Relaxed structures: Ia-3 In2O3(100) on Fm-3m Rb2PtCl6(100)

1 cell of In2O3(100) on 2 of Rb2PtCl6(100), with [010] along [001]; the film is strained by −3.1% and −3.1% in the plane and +3.1% along its normal. The learned potential PET-MAD placed the film on the substrate, for up to three pairs of terminations. DFT then relaxed up to 6 Å on each side of the interface, with the rest of the substrate held and the rest of the film rigid, and the same atoms of each slab alone.

The strained slab of Ia-3 In2O3(100) alone (64 In and 96 O atoms), relaxed in r2SCAN+rVV10:
160
Lattice="6.9548 6.9548 0 -6.9548 6.9548 0 0 0 38.4" pbc="T T F"
O -3.131 3.367 7.625
O -3.033 6.643 7.624
In -3.081 5.005 8.916
In -2.69 8.124 8.852
In 3.477 8.841 8.853
In 3.871 5.005 9.34
O 4.302 7.048 9.595
O -3.515 9.916 9.594
O -1.049 5.049 9.958
O -0.999 8.484 9.998
O 1.786 8.481 9.997
O 1.841 11.916 9.958
O -3.014 3.154 10.488
O 2.158 5.177 10.451
O -3.155 6.858 10.488
O -1.372 11.788 10.452
In -1.19 6.717 11.242
In 1.975 10.248 11.242
In 2.207 3.337 11.398
In -1.28 3.619 11.432
In -4.888 6.392 11.433
In 5.534 6.673 11.399
In 2.305 7.043 11.369
In -1.519 9.922 11.371
O -1.387 1.664 12.319
O -4.781 8.347 12.319
O 0.588 6.646 12.443
O 0.198 10.318 12.444
O 0.548 3.529 12.681
O 3.917 6.43 12.733
O -3.131 10.535 12.733
O 0.239 13.437 12.682
O -4.497 4.853 12.819
O -1.67 5.157 12.819
O -1.586 8.258 12.821
O 2.374 8.707 12.821
In 0.394 1.528 13.6
In 0.394 8.483 13.645
In 0.154 5.239 13.975
In 4.076 8.272 13.954
In -3.289 8.693 13.955
In 0.634 11.727 13.975
In -3.084 5.006 14.34
In 3.871 5.005 14.32
O 1.864 4.812 15.135
O -2.889 7.011 15.135
O 3.677 9.954 15.135
O -1.078 12.15 15.136
O -1.013 1.435 15.203
O 0.307 7.074 15.205
O -5.155 8.574 15.205
O 0.481 9.891 15.206
O -1.265 4.827 15.55
O -4.903 5.183 15.55
O 3.696 6.827 15.548
O -2.908 10.138 15.549
In -1.587 3.022 16.582
In 2.132 3.266 16.583
In 1.892 6.499 16.584
In -1.345 6.744 16.583
In 5.61 6.745 16.582
In -4.582 6.988 16.583
In 2.133 10.222 16.583
In -1.104 10.467 16.584
O 0.218 3.348 17.617
O -6.386 6.662 17.617
O 2.212 8.305 17.616
O -1.425 8.661 17.616
O -3.172 3.596 17.962
O 2.465 4.913 17.961
O -2.996 6.414 17.96
O 0.2 6.476 18.031
O 5.342 8.291 18.03
O -4.554 8.673 18.03
O 0.588 10.489 18.03
O -1.677 12.053 17.962
In 0.393 1.528 18.86
In 0.393 8.483 18.858
In 0.629 4.773 19.199
In -2.847 8.251 19.198
In 3.635 8.715 19.199
In 0.157 12.193 19.2
In -3.085 5.006 19.539
In 3.872 5.005 19.541
O 0.481 2.937 20.438
O -1.078 5.196 20.368
O 4.065 7.011 20.368
O -6.648 7.074 20.438
O -1.013 8.39 20.436
O 1.8 8.574 20.437
O -3.277 9.954 20.368
O 1.864 11.767 20.368
O -2.908 3.183 20.782
O 2.052 5.183 20.782
O -3.259 6.827 20.78
O -1.265 11.782 20.782
In 2.133 3.267 21.815
In -1.104 3.512 21.816
In -5.063 6.499 21.817
In -1.345 6.745 21.815
In 5.61 6.744 21.816
In 2.373 6.988 21.816
In -1.587 9.977 21.815
In 2.132 10.221 21.816
O -1.425 1.706 22.849
O 0.569 6.662 22.85
O -4.743 8.305 22.849
O 0.218 10.303 22.85
O -4.49 4.913 23.194
O -1.677 5.098 23.194
O 3.959 6.413 23.192
O -3.171 10.551 23.194
O 0.588 3.534 23.263
O -1.613 8.291 23.263
O 2.401 8.673 23.262
O 0.2 13.431 23.263
In 0.394 1.528 24.056
In 0.394 8.483 24.074
In 0.19 5.217 24.439
In 4.114 8.25 24.416
In -3.326 8.713 24.416
In 0.597 11.749 24.439
In 3.872 5.005 24.748
In -3.083 5.005 24.792
O -1.022 1.37 25.576
O 1.893 4.775 25.584
O -5.145 8.636 25.578
O -1.104 12.189 25.587
O -2.929 7.001 25.713
O 0.352 7.061 25.677
O 0.437 9.905 25.678
O 3.721 9.964 25.713
O 3.681 6.842 25.952
O -2.891 10.12 25.95
O -1.29 4.864 26.081
O -4.875 5.148 26.082
In -1.41 2.913 26.965
In 1.964 6.444 27.021
In -1.281 6.808 27
In -4.753 7.097 26.969
In 2.07 10.158 26.997
In -1.177 10.521 27.021
In 2.293 3.23 27.154
In 5.45 6.779 27.157
O 0.332 3.316 27.94
O -6.496 6.692 27.941
O 2.137 8.309 27.953
O -1.34 8.656 27.953
O 2.467 5.005 28.396
O 5.27 8.446 28.44
O -4.474 8.519 28.44
O -1.673 11.957 28.4
O -0.044 6.44 28.816
O 0.843 10.524 28.82
In 0.398 8.483 29.018
In 0.397 1.527 29.473
In 0.786 4.639 29.55
In 0.009 12.324 29.552
O 0.449 3.161 30.788
O -6.614 6.849 30.79

The interface (48 Cl, 64 In, 96 O, 8 Pt and 16 Rb atoms), relaxed in r2SCAN+rVV10:
232
Lattice="6.9548 6.9548 0 -6.9548 6.9548 0 0 0 56" pbc="T T F"
Cl 3.47 3.472 6.669
Cl 3.47 10.427 6.669
Rb -3.486 6.951 6.988
Rb 3.469 6.951 6.988
Cl -1.814 1.831 9.045
Cl -1.819 5.121 9.046
Cl -1.814 8.786 9.045
Pt -3.476 10.428 9.025
Pt 3.479 10.428 9.025
Cl -1.819 12.076 9.046
Cl 1.82 1.824 9.056
Cl 1.814 5.113 9.05
Cl 1.82 8.779 9.056
Cl 1.814 12.068 9.05
Cl -3.473 3.474 11.355
Cl -3.473 10.429 11.355
Rb 0.003 3.474 11.508
Rb 0.003 10.429 11.508
Rb -3.476 6.95 11.566
Rb 3.479 6.95 11.566
Cl 0 6.952 11.681
Cl 0 13.907 11.681
Pt 0 0 14.017
Cl -1.65 1.65 14.017
Cl 1.65 1.65 14.017
Cl -5.305 5.305 14.017
Cl -1.65 5.305 14.017
Cl 1.65 5.305 14.017
Cl 5.305 5.305 14.017
Pt 0 6.955 14.017
Cl -1.65 8.604 14.017
Cl 1.65 8.604 14.017
Cl 0 0 16.35
Cl 0 6.955 16.35
Rb 0 3.477 16.476
Rb -3.477 6.955 16.476
Rb 3.477 6.955 16.476
Rb 0 10.432 16.476
Cl -3.477 3.477 16.602
Cl 3.477 3.477 16.602
Cl -1.828 1.828 18.935
Cl 1.828 1.828 18.935
Pt -3.477 3.477 18.935
Pt 3.477 3.477 18.935
Cl -5.127 5.127 18.935
Cl -1.828 5.127 18.935
Cl 1.828 5.127 18.935
Cl 5.127 5.127 18.935
Cl -1.828 8.783 18.935
Cl 1.828 8.783 18.935
Rb -3.398 6.885 21.319
Cl -3.459 10.446 21.29
Cl 3.479 10.396 21.27
Rb 0.002 10.623 21.311
Rb -0.076 3.385 21.401
Rb 3.186 7.035 21.424
Cl 6.369 6.798 21.932
Cl -0.187 7.571 22.068
Cl -5.225 8.479 23.449
Cl 1.571 5.28 23.628
Cl 1.795 12.096 23.627
Cl -1.677 5.238 23.757
Pt -6.713 6.847 24.124
Pt -0.035 6.805 24.307
Cl -1.306 1.509 24.733
Cl 1.635 8.364 24.769
Cl -1.28 12.092 24.95
Cl -1.687 8.373 25.169
Cl -5.883 6.953 26.266
Rb 1.845 3.122 26.379
Cl 0.139 5.993 26.445
O 3.811 9.499 26.427
Rb -3.102 5.324 26.603
In 2.306 8.577 27.423
In -0.846 12.311 27.434
In -1.631 2.142 27.78
In -1.496 8.774 27.771
O 0.522 9.268 28.234
O 5.215 6.931 28.335
O -3.506 8.662 28.403
O -1.535 4.16 28.587
O 2.067 6.905 28.581
O -1.664 10.767 28.576
O 1.902 4.328 28.665
O 0.798 12.368 28.687
O 0.171 1.912 28.787
O -1.33 7.119 28.987
O 3.628 9.023 29.14
In 3.397 3.487 29.767
In 0.242 3.835 29.79
In 0.068 0.139 29.902
In 3.723 7.046 29.923
In 0.527 7.367 29.92
In 0.299 10.688 29.902
In -3.14 7.322 30.018
In -2.905 3.84 30.125
O 3.892 5.183 30.946
O -5.084 7.32 30.949
O 0.161 5.646 31.007
O 2.175 10.607 30.987
O -0.043 9.031 31.22
O 1.762 3.435 31.346
O -2.959 5.659 31.304
O 5.398 7.51 31.268
O -2.852 8.973 31.293
O 0.007 12.242 31.347
O -1.301 3.383 31.377
O 2.206 7.396 31.422
In 2.016 5.386 32.185
In -4.978 5.475 32.193
In 5.263 5.683 32.522
In -4.705 8.754 32.537
In 1.79 9.133 32.529
In -1.219 5.221 32.551
In -1.448 1.954 32.883
In -1.445 8.951 32.863
O 0.549 2.172 33.696
O -1.649 6.926 33.696
O 3.492 8.739 33.696
O -1.266 10.938 33.696
O 0.613 5.369 33.766
O 3.43 5.543 33.766
O -4.842 6.861 33.765
O 1.928 11.003 33.764
O -1.634 3.797 34.11
O 5.676 7.114 34.11
O 0.365 8.757 34.108
O -3.278 9.108 34.11
In -3.44 3.475 35.143
In 0.283 3.717 35.144
In 0.038 6.954 35.144
In -3.195 7.193 35.144
In 3.76 7.194 35.143
In -6.428 7.434 35.144
In 0.283 10.671 35.143
In -2.949 10.912 35.144
O 2.199 3.637 36.176
O -3.113 5.279 36.178
O 1.843 7.274 36.177
O 0.2 12.585 36.178
O -0.048 2.066 36.52
O -1.549 7.526 36.522
O 4.089 8.845 36.522
O -1.363 10.339 36.522
O 0.014 5.261 36.591
O 4.027 5.649 36.591
O -4.743 7.462 36.59
O 1.829 10.403 36.591
In -4.933 5.455 37.421
In 2.022 5.455 37.418
In 1.79 2.214 37.758
In -1.689 5.69 37.76
In 2.254 8.696 37.76
In -1.223 12.174 37.76
In -1.455 1.976 38.1
In -1.456 8.933 38.101
O -1.266 3.984 38.929
O 5.306 6.926 38.928
O -3.462 8.739 38.928
O 0.549 9.127 38.928
O 1.928 4.048 38.997
O -3.525 5.543 38.999
O 2.113 6.861 38.998
O 0.613 12.323 38.998
O 0.365 1.802 39.341
O -1.278 7.114 39.343
O 3.676 9.108 39.343
O -1.634 10.751 39.343
In 0.283 3.717 40.375
In -2.95 3.957 40.377
In -6.917 6.954 40.377
In -3.195 7.194 40.376
In 3.76 7.193 40.376
In 0.526 7.434 40.376
In -3.44 10.43 40.376
In 0.283 10.671 40.376
O 3.841 5.279 41.411
O 0.2 5.63 41.41
O -5.112 7.274 41.41
O 2.199 10.591 41.409
O -1.363 3.384 41.755
O 1.829 3.448 41.823
O -2.928 5.649 41.823
O 2.212 7.462 41.823
O 5.406 7.526 41.754
O -2.866 8.845 41.755
O -0.048 9.02 41.753
O 0.014 12.216 41.824
In 2.039 5.434 42.618
In -4.948 5.493 42.684
In -1.255 5.316 42.979
In 5.278 5.632 43.007
In -4.683 8.647 42.992
In 1.82 9.188 42.973
In -1.531 1.945 43.3
In -1.462 9.016 43.366
O 0.461 2.012 43.984
O 0.595 5.335 44.208
O 3.427 5.466 44.195
O 1.847 11.006 44.16
O -4.778 6.862 44.324
O -1.618 7.031 44.262
O 3.526 8.745 44.304
O -1.183 10.972 44.285
O -1.671 3.846 44.491
O 0.432 8.79 44.507
O -3.371 9.205 44.519
O 5.651 7.042 44.605
In 0.268 3.554 45.292
In -3.509 3.695 45.433
In 0.194 7.024 45.484
In 3.787 7.043 45.603
In -6.409 7.226 45.621
In -2.877 10.883 45.72
In 0.247 10.461 45.886
In -2.885 7.616 45.953
O 2.007 3.787 46.469
O -3.005 5.503 46.511
O -1.583 9.373 46.548
O 1.979 7.268 46.562
O -0.307 2.001 46.693
O 0.409 12.446 46.809
O 2.099 10.261 46.961
O 3.981 5.54 47.136
O -0.559 6.621 47.35
O -4.662 7.7 47.324
In 1.917 5.568 47.69
In -4.724 5.314 47.825
In 1.275 2.441 47.941
In -1.601 5.214 48.272
O 0.552 4.285 48.717
O -3.309 5.099 49.307

The strained slab of Ia-3 In2O3(100) alone (64 In and 96 O atoms), relaxed in r2SCAN+rVV10:
160
Lattice="6.9548 6.9548 0 -6.9548 6.9548 0 0 0 38.4" pbc="T T F"
O 3.934 8.799 7.714
O -1.332 10.48 7.71
In 2.369 8.433 8.911
In -0.97 12.046 8.907
In -1.593 2.084 9.154
In -1.574 9.054 9.152
O 5.293 6.821 9.795
O 0.642 9.124 9.802
O -1.475 4.11 9.975
O 2.081 6.66 10.036
O -3.6 8.931 9.972
O 0.794 12.334 10.04
O 0.181 1.914 10.248
O -1.403 7.281 10.247
O 3.668 9.002 10.539
O -1.545 10.75 10.535
In 0.113 3.707 11.319
In -6.876 7.001 11.25
In -3.194 7.346 11.32
In 0.464 7.381 11.251
In -2.937 3.894 11.431
In 3.75 7.052 11.354
In -3.392 10.395 11.427
In 0.402 10.667 11.359
O 3.817 5.217 12.44
O 0.143 5.611 12.352
O -5.103 7.32 12.35
O 2.239 10.6 12.441
O 1.764 3.454 12.638
O -2.946 5.696 12.64
O 5.42 7.494 12.691
O -0.032 8.994 12.691
O -1.398 3.392 12.817
O 2.185 7.412 12.806
O -2.883 8.86 12.816
O 0.048 12.234 12.808
In -4.947 5.482 13.609
In 1.983 5.453 13.611
In 5.293 5.684 13.95
In 1.78 9.123 13.948
In -1.258 5.237 13.957
In -4.729 8.721 13.956
In -1.478 1.942 14.304
In -1.434 8.943 14.304
O 0.539 2.172 15.12
O -1.66 6.925 15.12
O 3.482 8.738 15.12
O -1.277 10.938 15.121
O 0.602 5.368 15.19
O 3.419 5.542 15.191
O -4.853 6.861 15.19
O 1.917 11.002 15.188
O -1.645 3.796 15.535
O 5.665 7.113 15.535
O 0.354 8.757 15.533
O -3.289 9.108 15.534
In -3.45 3.474 16.568
In 0.272 3.716 16.568
In 0.027 6.953 16.569
In -3.206 7.193 16.568
In 3.749 7.194 16.568
In -6.439 7.434 16.569
In 0.272 10.671 16.567
In -2.96 10.912 16.569
O 2.188 3.636 17.601
O -3.124 5.279 17.602
O 1.832 7.273 17.602
O 0.19 12.585 17.602
O -0.059 2.065 17.945
O -1.56 7.526 17.946
O 4.078 8.844 17.947
O -1.374 10.339 17.947
O 0.004 5.261 18.016
O 4.016 5.649 18.015
O -4.754 7.462 18.015
O 1.818 10.403 18.015
In -4.944 5.454 18.845
In 2.011 5.454 18.843
In 1.779 2.214 19.183
In -1.7 5.69 19.184
In 2.243 8.696 19.184
In -1.234 12.173 19.185
In -1.466 1.976 19.524
In -1.467 8.932 19.526
O -1.277 3.983 20.354
O 1.917 4.048 20.421
O -3.536 5.542 20.424
O 2.102 6.861 20.422
O 5.295 6.925 20.353
O -3.473 8.738 20.353
O 0.539 9.127 20.353
O 0.602 12.323 20.423
O 0.354 1.802 20.766
O -1.289 7.113 20.767
O 3.666 9.108 20.767
O -1.645 10.751 20.767
In 0.272 3.716 21.8
In -2.96 3.957 21.802
In -6.928 6.953 21.802
In -3.206 7.194 21.8
In 3.749 7.193 21.801
In 0.516 7.434 21.801
In -3.45 10.429 21.8
In 0.272 10.671 21.801
O 3.831 5.279 22.835
O 0.19 5.63 22.835
O -5.122 7.273 22.834
O 2.188 10.591 22.834
O -1.374 3.384 23.18
O 1.818 3.448 23.248
O -2.938 5.649 23.248
O 2.201 7.462 23.248
O 5.395 7.526 23.179
O -2.877 8.844 23.18
O -0.059 9.02 23.177
O 0.003 12.216 23.249
In 2.028 5.434 24.043
In -4.959 5.493 24.109
In -1.266 5.316 24.403
In 5.267 5.632 24.431
In -4.694 8.647 24.416
In 1.809 9.187 24.398
In -1.542 1.944 24.725
In -1.473 9.015 24.791
O 0.45 2.012 25.408
O 0.584 5.334 25.633
O 3.416 5.465 25.62
O 1.837 11.006 25.585
O -4.789 6.862 25.748
O -1.629 7.031 25.686
O 3.515 8.745 25.728
O -1.194 10.972 25.709
O -1.682 3.846 25.916
O 0.421 8.789 25.932
O -3.382 9.204 25.944
O 5.64 7.042 26.029
In 0.257 3.553 26.717
In -3.52 3.694 26.858
In 0.183 7.024 26.909
In 3.776 7.043 27.028
In -6.42 7.225 27.046
In -2.888 10.882 27.144
In 0.236 10.461 27.311
In -2.896 7.615 27.378
O 1.997 3.786 27.893
O -3.016 5.503 27.936
O 1.968 7.268 27.987
O -1.594 9.372 27.972
O -0.318 2.001 28.118
O 0.398 12.446 28.233
O 2.088 10.261 28.385
O 3.97 5.539 28.561
O -4.673 7.7 28.749
O -0.569 6.62 28.774
In 1.907 5.568 29.115
In -4.735 5.314 29.249
In 1.264 2.441 29.366
In -1.612 5.213 29.697
O 0.541 4.285 30.142
O -3.32 5.098 30.732
